Relaxed structures from a DFT study of SiH4 adsorbed on hydroxylated monoclinic ZrO2(-111), with 2.3 terminal OH, 2.3 bridging OH and 2.3 H2O per nm²

They can include metastable forms and reference structures, such as a clean host or a free molecule. Learned potentials proposed many of the starting structures, and made any amorphous part.

A slab (H28O84SiZr36), relaxed in r2SCAN+rVV10 with the first 54 atoms held:
149
Lattice="11.9703 0 0 -4.9808 11.1149 0 0 0 28" pbc="T T F"
H 5.86 0.413 5.001
H 0.212 4.119 5
H 6.529 7.819 5
H 2.756 1.686 5.136
H 9.077 5.382 5.142
H 3.428 9.094 5.138
O 3.111 2.58 5.241
H 2.304 3.185 5.204
O -2.541 6.278 5.242
H 8.622 6.88 5.203
O 3.781 9.988 5.242
H 2.974 10.592 5.203
O 6.649 0.411 5.551
O 0.999 4.117 5.552
O 7.317 7.815 5.551
H 7.423 2.475 5.791
H 1.771 6.178 5.792
H -3.879 9.885 5.791
O 7.936 3.178 6.227
O 2.284 6.881 6.227
O -3.366 10.587 6.227
O 10.723 0.509 6.805
O 5.073 4.215 6.805
O -0.578 7.92 6.805
O 4.259 0.51 6.94
O -1.391 4.214 6.941
O 4.928 7.92 6.941
Zr 3.949 6.026 7.35
Zr -1.702 9.731 7.35
Zr 9.599 2.321 7.351
Zr 3.822 2.596 7.441
Zr -1.828 6.301 7.441
Zr 4.492 10.006 7.441
O 8.315 0.715 7.514
O 2.665 4.42 7.515
O -2.986 8.125 7.513
Zr 6.312 0.16 7.612
O 1.773 2 7.566
Zr 0.662 3.865 7.612
O 8.094 5.705 7.568
Zr 6.982 7.569 7.612
O 2.442 9.41 7.565
Zr 0.514 0.441 7.912
Zr 6.833 4.146 7.912
Zr 1.183 7.851 7.912
O 5.869 2.146 8.228
O 0.219 5.851 8.228
O 6.539 9.556 8.228
O -0.573 2.288 8.497
O 5.747 5.994 8.497
O 0.096 9.698 8.497
O 8.567 3.174 8.825
O 2.917 6.88 8.825
O -2.733 10.584 8.825
O 3.77 2.891 9.493
O -1.879 6.598 9.495
O 4.44 10.3 9.493
O 6.673 0.196 9.878
O 1.024 3.905 9.88
O 7.343 7.608 9.88
O 0.22 0.332 10.047
O 6.54 4.041 10.048
O 0.891 7.743 10.048
Zr 5.516 2.042 10.4
Zr -0.134 5.748 10.401
Zr 6.187 9.451 10.399
O 4.25 0.456 10.664
Zr -0.256 2.343 10.658
O -1.401 4.164 10.66
Zr 6.062 6.051 10.67
O 4.919 7.866 10.661
Zr 0.412 9.752 10.659
O 9.736 1.735 10.836
Zr 8.588 3.557 10.844
O 4.085 5.44 10.84
Zr 2.941 7.261 10.848
O -1.567 9.145 10.834
Zr -2.713 10.963 10.847
Zr 8.471 0.149 11.073
Zr 2.821 3.852 11.075
Zr -2.831 7.56 11.078
O 1.789 1.855 11.445
O 8.106 5.566 11.448
O 2.456 9.265 11.449
O 7.309 1.998 11.607
O 1.662 5.705 11.616
O -3.993 9.405 11.613
O 4.57 3.005 11.981
O -1.078 6.717 11.986
O 5.239 10.411 11.984
O -0.252 2.691 12.685
O 6.062 6.401 12.705
O 0.413 10.089 12.692
O 8.91 3.606 12.998
O 3.267 7.319 13.017
O -2.389 11.011 13.004
O 8.113 0.045 13.226
O 2.463 3.74 13.228
O -3.184 7.452 13.238
Zr 1.5 1.749 13.587
Zr 7.82 5.452 13.587
Zr 2.166 9.162 13.589
O 0.247 0.184 13.922
O 5.659 1.463 13.941
Zr 7.667 2.021 13.859
O 6.567 3.884 13.94
O 0.01 5.17 13.932
Zr 2.021 5.718 13.863
Zr -3.63 9.428 13.871
Zr 4.512 3.296 14.028
Zr -1.134 7.001 14.031
O 0.926 7.589 13.973
O 6.329 8.875 13.98
Zr 5.185 10.72 14.024
Zr -1.272 3.578 14.156
Zr 5.046 7.283 14.198
Zr -0.604 10.986 14.163
O 9.715 1.677 14.547
O 4.064 5.366 14.546
O -1.579 9.079 14.559
O 3.261 1.684 14.692
O -2.385 5.389 14.688
O 3.925 9.128 14.694
O 0.399 2.728 15.264
O 6.751 6.41 15.265
O 1.078 10.156 15.27
H 0.911 3.454 15.673
H 7.255 7.107 15.72
H 1.588 10.883 15.676
O 7.314 1.703 15.917
O 1.652 5.312 15.906
O -3.968 9.188 15.936
O 5.22 3.291 16.242
O 5.914 10.765 16.233
H 11.258 0.544 16.303
H 6.013 2.673 16.276
H 5.593 4.177 16.344
H 0.345 6.315 16.283
O -0.436 6.944 16.254
H 6.714 10.154 16.275
H -0.05 7.822 16.381
H 8.107 1.694 16.463
H 2.441 5.267 16.455
H -3.173 9.186 16.477
H 4.672 7.352 16.631
H 2.33 7.977 16.756
Si 3.634 8.06 17.444
H 4.045 9.45 17.7
H 3.558 7.291 18.713

A slab (H28O84SiZr36), relaxed in r2SCAN+rVV10 with the first 54 atoms held:
149
Lattice="11.9703 0 0 -4.9808 11.1149 0 0 0 28" pbc="T T F"
H 5.86 0.413 5.001
H 0.212 4.119 5
H 6.529 7.819 5
H 2.756 1.686 5.136
H 9.077 5.382 5.142
H 3.428 9.094 5.138
O 3.111 2.58 5.241
H 2.304 3.185 5.204
O -2.541 6.278 5.242
H 8.622 6.88 5.203
O 3.781 9.988 5.242
H 2.974 10.592 5.203
O 6.649 0.411 5.551
O 0.999 4.117 5.552
O 7.317 7.815 5.551
H 7.423 2.475 5.791
H 1.771 6.178 5.792
H -3.879 9.885 5.791
O 7.936 3.178 6.227
O 2.284 6.881 6.227
O -3.366 10.587 6.227
O 10.723 0.509 6.805
O 5.073 4.215 6.805
O -0.578 7.92 6.805
O 4.259 0.51 6.94
O -1.391 4.214 6.941
O 4.928 7.92 6.941
Zr 3.949 6.026 7.35
Zr -1.702 9.731 7.35
Zr 9.599 2.321 7.351
Zr 3.822 2.596 7.441
Zr -1.828 6.301 7.441
Zr 4.492 10.006 7.441
O 8.315 0.715 7.514
O 2.665 4.42 7.515
O -2.986 8.125 7.513
Zr 6.312 0.16 7.612
O 1.773 2 7.566
Zr 0.662 3.865 7.612
O 8.094 5.705 7.568
Zr 6.982 7.569 7.612
O 2.442 9.41 7.565
Zr 0.514 0.441 7.912
Zr 6.833 4.146 7.912
Zr 1.183 7.851 7.912
O 5.869 2.146 8.228
O 0.219 5.851 8.228
O 6.539 9.556 8.228
O -0.573 2.288 8.497
O 5.747 5.994 8.497
O 0.096 9.698 8.497
O 8.567 3.174 8.825
O 2.917 6.88 8.825
O -2.733 10.584 8.825
O 3.77 2.891 9.493
O -1.878 6.598 9.495
O 4.44 10.3 9.493
O 6.673 0.196 9.878
O 1.024 3.905 9.88
O 7.343 7.608 9.88
O 0.22 0.332 10.047
O 6.54 4.041 10.048
O 0.891 7.743 10.048
Zr 5.516 2.042 10.4
Zr -0.134 5.748 10.401
Zr 6.187 9.451 10.399
O 4.25 0.456 10.664
Zr -0.256 2.343 10.658
O -1.401 4.164 10.66
Zr 6.062 6.051 10.67
O 4.919 7.867 10.661
Zr 0.413 9.752 10.659
O 9.736 1.735 10.836
Zr 8.588 3.557 10.844
O 4.085 5.44 10.84
Zr 2.941 7.261 10.848
O -1.566 9.145 10.834
Zr -2.713 10.963 10.846
Zr 8.471 0.149 11.074
Zr 2.821 3.853 11.075
Zr -2.831 7.56 11.078
O 1.789 1.855 11.445
O 8.106 5.566 11.448
O 2.456 9.266 11.449
O 7.309 1.998 11.607
O 1.662 5.705 11.616
O -3.993 9.405 11.613
O 4.569 3.005 11.981
O -1.078 6.716 11.986
O 5.239 10.411 11.984
O -0.252 2.691 12.685
O 6.063 6.402 12.705
O 0.414 10.091 12.692
O 8.91 3.606 12.998
O 3.267 7.319 13.017
O -2.389 11.011 13.004
O 8.113 0.045 13.227
O 2.463 3.739 13.228
O -3.183 7.452 13.238
Zr 1.5 1.749 13.587
Zr 7.82 5.453 13.587
Zr 2.167 9.162 13.589
O 0.247 0.184 13.924
O 5.66 1.463 13.942
Zr 7.667 2.021 13.859
O 6.567 3.885 13.939
O 0.011 5.171 13.934
Zr 2.021 5.719 13.862
Zr -3.63 9.428 13.871
Zr 4.512 3.297 14.027
Zr -1.134 7.001 14.031
O 0.926 7.59 13.971
O 6.329 8.875 13.979
Zr 5.185 10.72 14.025
Zr -1.272 3.578 14.156
Zr 5.046 7.283 14.197
Zr -0.604 10.986 14.163
O 9.716 1.677 14.548
O 4.065 5.365 14.543
O -1.579 9.079 14.559
O 3.261 1.684 14.692
O -2.385 5.389 14.688
O 3.926 9.127 14.695
O 0.4 2.728 15.264
O 6.752 6.412 15.265
O 1.077 10.156 15.27
H 0.912 3.453 15.675
H 7.256 7.111 15.717
H 1.587 10.881 15.678
O 7.316 1.71 15.918
O 1.657 5.321 15.908
O -3.969 9.184 15.935
O 5.22 3.294 16.242
O 5.913 10.76 16.234
H 11.258 0.539 16.306
H 6.014 2.678 16.276
H 5.592 4.182 16.342
H 0.348 6.32 16.283
O -0.434 6.948 16.254
H 6.715 10.149 16.272
H -0.047 7.826 16.378
H 8.109 1.703 16.463
H 2.448 5.276 16.454
H -3.175 9.184 16.477
H 4.637 7.31 16.625
H 2.319 8.014 16.772
Si 3.629 8.045 17.452
H 4.093 9.418 17.716
H 3.537 7.268 18.715

A slab (H28O84SiZr36), relaxed in r2SCAN+rVV10 with the first 54 atoms held:
149
Lattice="11.9703 0 0 -4.9808 11.1149 0 0 0 28" pbc="T T F"
H 5.86 0.413 5.001
H 0.212 4.119 5
H 6.529 7.819 5
H 2.756 1.686 5.136
H 9.077 5.382 5.142
H 3.428 9.094 5.138
O 3.111 2.58 5.241
H 2.304 3.185 5.204
O -2.541 6.278 5.242
H 8.622 6.88 5.203
O 3.781 9.988 5.242
H 2.974 10.592 5.203
O 6.649 0.411 5.551
O 0.999 4.117 5.552
O 7.317 7.815 5.551
H 7.423 2.475 5.791
H 1.771 6.178 5.792
H -3.879 9.885 5.791
O 7.936 3.178 6.227
O 2.284 6.881 6.227
O -3.366 10.587 6.227
O 10.723 0.509 6.805
O 5.073 4.215 6.805
O -0.578 7.92 6.805
O 4.259 0.51 6.94
O -1.391 4.214 6.941
O 4.928 7.92 6.941
Zr 3.949 6.026 7.35
Zr -1.702 9.731 7.35
Zr 9.599 2.321 7.351
Zr 3.822 2.596 7.441
Zr -1.828 6.301 7.441
Zr 4.492 10.006 7.441
O 8.315 0.715 7.514
O 2.665 4.42 7.515
O -2.986 8.125 7.513
Zr 6.312 0.16 7.612
O 1.773 2 7.566
Zr 0.662 3.865 7.612
O 8.094 5.705 7.568
Zr 6.982 7.569 7.612
O 2.442 9.41 7.565
Zr 0.514 0.441 7.912
Zr 6.833 4.146 7.912
Zr 1.183 7.851 7.912
O 5.869 2.146 8.228
O 0.219 5.851 8.228
O 6.539 9.556 8.228
O -0.573 2.288 8.497
O 5.747 5.994 8.497
O 0.096 9.698 8.497
O 8.567 3.174 8.825
O 2.917 6.88 8.825
O -2.733 10.584 8.825
O 3.77 2.891 9.493
O -1.879 6.598 9.495
O 4.44 10.3 9.493
O 6.673 0.196 9.878
O 1.024 3.905 9.88
O 7.343 7.608 9.88
O 0.22 0.332 10.047
O 6.541 4.041 10.048
O 0.891 7.743 10.048
Zr 5.516 2.042 10.4
Zr -0.134 5.748 10.401
Zr 6.187 9.451 10.399
O 4.25 0.456 10.664
Zr -0.256 2.343 10.658
O -1.401 4.164 10.66
Zr 6.062 6.051 10.67
O 4.919 7.867 10.661
Zr 0.413 9.752 10.659
O 9.736 1.735 10.836
Zr 8.588 3.557 10.844
O 4.085 5.44 10.84
Zr 2.941 7.261 10.848
O -1.566 9.145 10.834
Zr -2.713 10.963 10.846
Zr 8.471 0.149 11.073
Zr 2.821 3.853 11.075
Zr -2.831 7.56 11.078
O 1.789 1.855 11.445
O 8.106 5.566 11.448
O 2.456 9.266 11.45
O 7.309 1.998 11.607
O 1.662 5.705 11.616
O -3.993 9.405 11.613
O 4.569 3.005 11.981
O -1.078 6.716 11.986
O 5.239 10.411 11.984
O -0.252 2.691 12.685
O 6.063 6.401 12.705
O 0.413 10.091 12.692
O 8.91 3.606 12.998
O 3.267 7.319 13.017
O -2.389 11.011 13.004
O 8.113 0.045 13.227
O 2.463 3.74 13.228
O -3.184 7.452 13.238
Zr 1.5 1.749 13.587
Zr 7.82 5.452 13.587
Zr 2.166 9.162 13.589
O 0.247 0.184 13.924
O 5.66 1.463 13.942
Zr 7.667 2.021 13.859
O 6.567 3.885 13.939
O 0.011 5.17 13.935
Zr 2.021 5.719 13.862
Zr -3.63 9.428 13.871
Zr 4.512 3.296 14.027
Zr -1.134 7.001 14.032
O 0.925 7.59 13.97
O 6.329 8.875 13.978
Zr 5.185 10.72 14.025
Zr -1.272 3.578 14.156
Zr 5.046 7.283 14.198
Zr -0.604 10.986 14.163
O 9.715 1.677 14.549
O 4.065 5.365 14.543
O -1.579 9.079 14.559
O 3.261 1.684 14.692
O -2.385 5.389 14.688
O 3.926 9.127 14.694
O 0.399 2.728 15.264
O 6.752 6.412 15.265
O 1.077 10.156 15.27
H 0.912 3.453 15.676
H 7.255 7.111 15.717
H 1.587 10.881 15.678
O 7.315 1.708 15.918
O 1.656 5.324 15.908
O -3.97 9.182 15.935
O 5.219 3.293 16.242
O 5.913 10.758 16.234
H 11.258 0.538 16.307
H 6.014 2.677 16.276
H 5.591 4.181 16.343
H 0.349 6.322 16.283
O -0.435 6.949 16.254
H 6.713 10.147 16.273
H -0.051 7.828 16.379
H 8.108 1.7 16.463
H 2.447 5.28 16.454
H -3.175 9.182 16.477
H 4.635 7.313 16.626
H 2.316 8.015 16.766
Si 3.624 8.049 17.449
H 4.087 9.422 17.712
H 3.529 7.273 18.713
